Relaxed crystal structures

TaW7C8 (P-6m2), relaxed in r2SCAN:
{"group": "P-6m2", "cell": {"a": 5.852, "c": 5.685}, "sites": [["Ta", "1a", 0, 0, 0], ["W", "1b", 0, 0, 0.5], ["W", "3j", 0.5005, 0.4995, 0], ["W", "3k", 0.499, 0.501, 0.5], ["C", "6n", 0.1684, 0.8316, 0.2544], ["C", "2i", "2/3", "1/3", 0.2482]]}

W2ReC3 (P-62m), relaxed in r2SCAN:
{"group": "P-62m", "cell": {"a": 5.024, "c": 2.812}, "sites": [["Re", "1a", 0, 0, 0], ["W", "2c", "1/3", "2/3", 0], ["C", "3g", 0.3322, 0, 0.5]]}

W5MnC6 (P-62m), relaxed in r2SCAN:
{"group": "P-62m", "cell": {"a": 4.999, "c": 5.584}, "sites": [["Mn", "1a", 0, 0, 0], ["W", "1b", 0, 0, 0.5], ["W", "2c", "1/3", "2/3", 0], ["W", "2d", "1/3", "2/3", 0.5], ["C", "6i", 0.3299, 0, 0.2451]]}

W3ReC4 (Fmm2), relaxed in r2SCAN:
{"group": "Fmm2", "cell": {"a": 5.806, "b": 5.633, "c": 10.057}, "sites": [["Re", "4a", 0, 0, 0], ["W", "4a", 0, 0, 0.4993], ["W", "8d", 0.2488, 0, 0.2494], ["C", "8c", 0, 0.2488, 0.1657], ["C", "8b", 0.25, 0.25, 0.4166]]}

W3ReC4 (Pmm2), relaxed in r2SCAN:
{"group": "Pmm2", "cell": {"a": 2.903, "b": 5.637, "c": 5.026}, "sites": [["Re", "1a", 0, 0, 0], ["W", "1c", 0.5, 0, 0.5008], ["W", "1b", 0, 0.5, 0.0017], ["W", "1d", 0.5, 0.5, 0.4989], ["C", "2g", 0, 0.248, 0.3328], ["C", "2h", 0.5, 0.247, 0.8346]]}

W5Re2C7 (Amm2), relaxed in r2SCAN:
{"group": "Amm2", "cell": {"a": 2.814, "b": 20.318, "c": 5.028}, "sites": [["W", "2a", 0, 0, 0], ["W", "4d", 0, 0.072, 0.4987], ["Re", "4d", 0, 0.1427, -0.0021], ["W", "4d", 0, 0.2143, 0.4975], ["C", "2b", 0.5, 0, 0.3328], ["C", "4e", 0.5, 0.0719, 0.8331], ["C", "4e", 0.5, 0.143, 0.3298], ["C", "4e", 0.5, 0.2139, 0.8314]]}

W5Re2C7 (Amm2), relaxed in PBEsol:
{"group": "Amm2", "cell": {"a": 2.806, "b": 20.225, "c": 5.005}, "sites": [["W", "2a", 0, 0, 0], ["W", "4d", 0, 0.0719, 0.4986], ["Re", "4d", 0, 0.1428, -0.0022], ["W", "4d", 0, 0.2143, 0.4974], ["C", "2b", 0.5, 0, 0.3329], ["C", "4e", 0.5, 0.0719, 0.8331], ["C", "4e", 0.5, 0.143, 0.3292], ["C", "4e", 0.5, 0.2139, 0.8314]]}

W7OsC8 (P-6m2), relaxed in r2SCAN:
{"group": "P-6m2", "cell": {"a": 5.816, "c": 5.642}, "sites": [["Os", "1a", 0, 0, 0], ["W", "1b", 0, 0, 0.5], ["W", "3j", 0.4996, 0.5004, 0], ["W", "3k", 0.5014, 0.4986, 0.5], ["C", "6n", 0.1669, 0.8331, 0.2487], ["C", "2i", "2/3", "1/3", 0.2483]]}

W5Re2C7 (C2), relaxed in r2SCAN:
{"group": "C2", "cell": {"a": 14.232, "b": 5.026, "c": 4.043, "beta": 96.41}, "sites": [["W", "2a", 0, 0, 0], ["W", "4c", 0.0715, 0.5013, 0.2864], ["Re", "4c", 0.1428, 0.0014, 0.5707], ["W", "4c", 0.2143, 0.5007, 0.8579], ["C", "2b", 0, 0.8349, 0.5], ["C", "4c", 0.072, 0.3337, 0.7849], ["C", "4c", 0.1429, 0.8346, 0.0712], ["C", "4c", 0.2146, 0.3342, 0.3569]]}

W5Re2C7 (P-6m2), relaxed in r2SCAN:
{"group": "P-6m2", "cell": {"a": 2.899, "c": 19.797}, "sites": [["W", "1a", 0, 0, 0], ["W", "2g", 0, 0, 0.1438], ["Re", "2g", 0, 0, 0.2859], ["W", "2g", 0, 0, 0.428], ["C", "2h", "1/3", "2/3", 0.0717], ["C", "2h", "1/3", "2/3", 0.2146], ["C", "2i", "2/3", "1/3", 0.3573], ["C", "1f", "2/3", "1/3", 0.5]]}
